Relaxed crystal structures

Ta4N5 (I4/m), relaxed in LDA:
{"group": "I4/m", "cell": {"a": 6.783, "c": 4.229}, "sites": [["Ta", "8h", 0.1049, 0.2846, 0], ["N", "2a", 0, 0, 0], ["N", "8h", 0.1939, 0.5919, 0]]}

Ta8N10H (P4), no spin, relaxed in r2SCAN:
{"group": "P4", "cell": {"a": 6.881, "c": 4.284}, "sites": [["Ta", "4d", 0.1132, 0.2987, 0], ["Ta", "4d", 0.6036, 0.782, 0.5047], ["N", "1a", 0, 0, 0.0499], ["N", "1b", 0.5, 0.5, 0.5008], ["N", "4d", 0.1943, 0.5942, 0.0037], ["N", "4d", 0.6938, 0.0911, 0.5023], ["H", "1a", 0, 0, 0.2902]]}
